Relaxed crystal structures

NiSi2S5 (C2/m), relaxed in r2SCAN+rVV10:
{"group": "C2/m", "cell": {"a": 6.456, "b": 17.393, "c": 6.091, "beta": 88.6}, "sites": [["Ni", "4h", 0, 0.2344, 0.5], ["Si", "8j", 0.1602, 0.0973, 0.1499], ["S", "4i", 0.3175, 0, 0.2833], ["S", "8j", 0.2727, 0.2027, 0.2702], ["S", "8j", 0.8311, 0.0976, 0.2035]]}

NiSi2S5 (Pmma), relaxed in r2SCAN+rVV10:
{"group": "Pmma", "cell": {"a": 17.1, "b": 3.391, "c": 5.654}, "sites": [["Ni", "2a", 0, 0, 0], ["Si", "4j", 0.149, 0.5, 0.0346], ["S", "2f", 0.25, 0.5, 0.253], ["S", "4i", 0.1399, 0, 0.7915], ["S", "4j", 0.0519, 0.5, 0.254]]}

NiSi2S5 (Pnma), relaxed in r2SCAN+rVV10:
{"group": "Pnma", "cell": {"a": 16.496, "b": 3.392, "c": 11.512}, "sites": [["Ni", "4c", 0.9463, 0.75, 0.1144], ["Si", "4c", 0.8561, 0.25, 0.3028], ["Si", "4c", 0.1496, 0.25, 0.2108], ["S", "4c", 0.0462, 0.25, 0.0984], ["S", "4c", 0.9324, 0.75, 0.3521], ["S", "4c", 0.8459, 0.25, 0.1232], ["S", "4c", 0.2495, 0.25, 0.0938], ["S", "4c", 0.1478, 0.75, 0.3266]]}

NiSi2S5 (P-1), relaxed in r2SCAN+rVV10:
{"group": "P-1", "cell": {"a": 7.213, "b": 7.155, "c": 14.769, "alpha": 106.68, "beta": 97.89, "gamma": 60.39}, "sites": [["Ni", "1a", 0, 0, 0], ["Ni", "1d", 0.5, 0, 0], ["Ni", "1c", 0, 0.5, 0], ["Ni", "1e", 0.5, 0.5, 0], ["Si", "2i", 0.3257, 0.4243, 0.1535], ["Si", "2i", 0.6574, 0.8133, 0.2448], ["Si", "2i", 0.4703, 0.6895, 0.3498], ["Si", "2i", 0.8154, 0.0636, 0.4481], ["S", "2i", 0.1718, 0.2283, 0.0952], ["S", "2i", 0.6376, 0.2399, 0.0897], ["S", "2i", 0.1825, 0.6968, 0.0878], ["S", "2i", 0.6728, 0.7295, 0.0953], ["S", "2i", 0.306, 0.4985, 0.3023], ["S", "2i", 0.8144, 1.0091, 0.2979], ["S", "2i", 0.7896, 0.5257, 0.2991], ["S", "2i", 0.3375, 0.9746, 0.2952], ["S", "2i", 0.5036, 0.7445, 0.4996], ["S", "2i", 0.0075, 0.2226, 0.4969]]}

NiSi2S5 (P21), relaxed in r2SCAN+rVV10:
{"group": "P2_1", "cell": {"a": 30.011, "b": 7.168, "c": 5.821, "beta": 90.14}, "sites": [["Ni", "2a", 0.0004, 0, -0.0012], ["Ni", "2a", 0.1044, 0.7345, 0.0023], ["Ni", "2a", 0.0919, 0.2483, 0.4984], ["Ni", "2a", 0.1888, 0.0169, 0.4726], ["Si", "2a", 0.0345, 0.7476, 0.4173], ["Si", "2a", 0.158, 0.239, 0.922], ["Si", "2a", 0.2309, 0.7069, 0.1355], ["Si", "2a", 0.2653, 0.4219, 0.8714], ["Si", "2a", 0.3336, 0.9307, 0.1446], ["Si", "2a", 0.366, 0.2052, 0.8691], ["Si", "2a", 0.4333, 0.7066, 0.1366], ["Si", "2a", 0.4662, 0.4267, 0.8679], ["S", "2a", 0.0293, 0.2515, 0.7481], ["S", "2a", 0.035, 0.7478, 0.7861], ["S", "2a", 0.1308, 0.0028, 0.7409], ["S", "2a", 0.1294, 0.4722, 0.7643], ["S", "2a", 0.2262, 0.1792, 0.7877], ["S", "2a", 0.2365, 0.6808, 0.7716], ["S", "2a", 0.3364, -0.055, 0.7801], ["S", "2a", 0.3305, 0.4333, 0.7263], ["S", "2a", 0.4368, 0.6856, 0.7725], ["S", "2a", 0.4318, 0.1927, 0.7314], ["S", "2a", 0.0659, 0.9802, 0.2493], ["S", "2a", 0.0649, 0.5116, 0.254], ["S", "2a", 0.1596, 0.2616, 0.2821], ["S", "2a", 0.1673, 0.7603, 0.2625], ["S", "2a", 0.2636, 0.4537, 0.2335], ["S", "2a", 0.2675, -0.0643, 0.2823], ["S", "2a", 0.3627, 0.1906, 0.2339], ["S", "2a", 0.3679, 0.6956, 0.2782], ["S", "2a", 0.4625, 0.4471, 0.2319], ["S", "2a", 0.4682, -0.06, 0.2713]]}

NiSi2S5 (Pnma), relaxed in r2SCAN+rVV10:
{"group": "Pnma", "cell": {"a": 6.233, "b": 16.528, "c": 6.124}, "sites": [["Ni", "4a", 0, 0, 0], ["Si", "8d", 0.6809, 0.1452, 0.9406], ["S", "8d", 0.6839, 0.0468, 0.149], ["S", "8d", 0.0318, 0.1388, 0.8799], ["S", "4c", 0.5789, 0.25, 0.1118]]}

NiSi2S5 (Cmcm), relaxed in r2SCAN+rVV10:
{"group": "Cmcm", "cell": {"a": 3.393, "b": 22.654, "c": 16.708}, "sites": [["Ni", "8f", 0, 0.808, 0.9477], ["Si", "8f", 0, 0.4007, 0.8546], ["Si", "8f", 0, 0.3583, 0.1473], ["S", "8f", 0, 0.3001, 0.0463], ["S", "8f", 0, 0.9258, 0.9299], ["S", "8f", 0, 0.3096, 0.8481], ["S", "8f", 0, 0.9172, 0.1419], ["S", "4c", 0, 0.3024, 0.25], ["S", "4c", 0, 0.4547, 0.75]]}

NiSi2S5 (C2/m), relaxed in r2SCAN+rVV10:
{"group": "C2/m", "cell": {"a": 13.522, "b": 3.396, "c": 14.95, "beta": 105.3}, "sites": [["Ni", "2a", 0, 0, 0], ["Ni", "2c", 0, 0, 0.5], ["Si", "4i", 0.5744, 0, 0.8617], ["Si", "4i", 0.6323, 0, 0.6556], ["S", "4i", 0.7, 0, 0.8008], ["S", "4i", 0.6273, 0, 0.0048], ["S", "4i", 0.9701, 0, 0.821], ["S", "4i", 0.4739, 0, 0.6054], ["S", "4i", 0.1916, 0, 0.5925]]}

NiSi2S5 (Pnma), no spin, relaxed in r2SCAN+rVV10:
{"group": "Pnma", "cell": {"a": 16.129, "b": 3.308, "c": 12.302}, "sites": [["Ni", "4c", 0.9578, 0.75, 0.1513], ["Si", "4c", 0.8623, 0.25, 0.3449], ["Si", "4c", 0.1513, 0.25, 0.2157], ["S", "4c", 0.0426, 0.25, 0.113], ["S", "4c", 0.929, 0.75, 0.4137], ["S", "4c", 0.8661, 0.25, 0.1705], ["S", "4c", 0.2401, 0.25, 0.0883], ["S", "4c", 0.1582, 0.75, 0.3253]]}

NiSi2S5 (Cmcm), relaxed in r2SCAN+rVV10:
{"group": "Cmcm", "cell": {"a": 3.312, "b": 12.491, "c": 15.595}, "sites": [["Ni", "4c", 0, 0.0782, 0.25], ["Si", "8f", 0, 0.4045, 0.1371], ["S", "4c", 0, 0.3077, 0.25], ["S", "8f", 0, 0.1417, 0.5581], ["S", "8f", 0, 0.4265, 0.6561]]}

NiSi2S5 (Cmcm), no spin, relaxed in r2SCAN+rVV10:
{"group": "Cmcm", "cell": {"a": 3.307, "b": 21.712, "c": 10.863}, "sites": [["Ni", "4a", 0, 0, 0], ["Si", "8f", 0, 0.6237, 0.0906], ["S", "4c", 0, 0.5663, 0.25], ["S", "8f", 0, 0.5606, 0.939], ["S", "8f", 0, 0.1858, 0.0771]]}
